Relaxed crystal structures

Ca2BiO2(AsO4) (Cmcm), relaxed in r2SCAN:
{"group": "Cmcm", "cell": {"a": 8.904, "b": 12.969, "c": 5.669}, "sites": [["Bi", "4c", 0, 0.0803, 0.25], ["Ca", "8g", 0.1998, 0.3988, 0.25], ["As", "4c", 0, 0.6907, 0.25], ["O", "8e", 0.15, 0, 0], ["O", "8f", 0, 0.386, -0.0082], ["O", "8g", 0.1574, 0.7611, 0.25]]}

RbBiSi2O6 (C2), relaxed in r2SCAN:
{"group": "C2", "cell": {"a": 12.449, "b": 5.16, "c": 5.401, "beta": 99.58}, "sites": [["Rb", "2a", 0, 0.52, 0], ["Bi", "2b", 0, 0.0977, 0.5], ["Si", "4c", 0.1785, 0.9792, 0.9954], ["O", "4c", 0.106, 0.0221, 0.2087], ["O", "4c", 0.1083, 0.8596, 0.7351], ["O", "4c", 0.2258, 0.2623, 0.9213]]}

Y2BiAlO6 (Cmc21), relaxed in r2SCAN:
{"group": "Cmc2_1", "cell": {"a": 8.827, "b": 11.501, "c": 5.418}, "sites": [["Bi", "4a", 0, 0.1023, 0], ["Y", "8b", 0.1919, 0.3892, 0.0352], ["Al", "4a", 0, 0.3128, 0.5799], ["O", "4a", 0, 0.3086, 0.2568], ["O", "4a", 0, 0.4479, 0.7386], ["O", "8b", 0.1603, 0.0066, 0.2756], ["O", "8b", 0.1602, 0.246, 0.7183]]}

Sr2BiO2(AsO4) (Cmc21), relaxed in r2SCAN:
{"group": "Cmc2_1", "cell": {"a": 9.403, "b": 12.306, "c": 5.726}, "sites": [["Bi", "4a", 0, 0.0833, 0], ["Sr", "8b", 0.1975, 0.3906, 0.0134], ["As", "4a", 0, 0.3175, 0.5583], ["O", "4a", 0, 0.3132, 0.2641], ["O", "4a", 0, 0.4461, 0.6714], ["O", "8b", 0.1431, 0.0033, 0.2596], ["O", "8b", 0.1477, 0.2575, 0.6686]]}

Y2BiGaO6 (Cmc21), relaxed in r2SCAN:
{"group": "Cmc2_1", "cell": {"a": 8.885, "b": 11.454, "c": 5.466}, "sites": [["Bi", "4a", 0, 0.1023, 0], ["Y", "8b", 0.1924, 0.3907, 0.0363], ["Ga", "4a", 0, 0.3134, 0.5748], ["O", "4a", 0, 0.3016, 0.2414], ["O", "4a", 0, 0.4558, 0.7407], ["O", "8b", 0.1611, 0.0092, 0.2729], ["O", "8b", 0.1649, 0.2448, 0.7287]]}
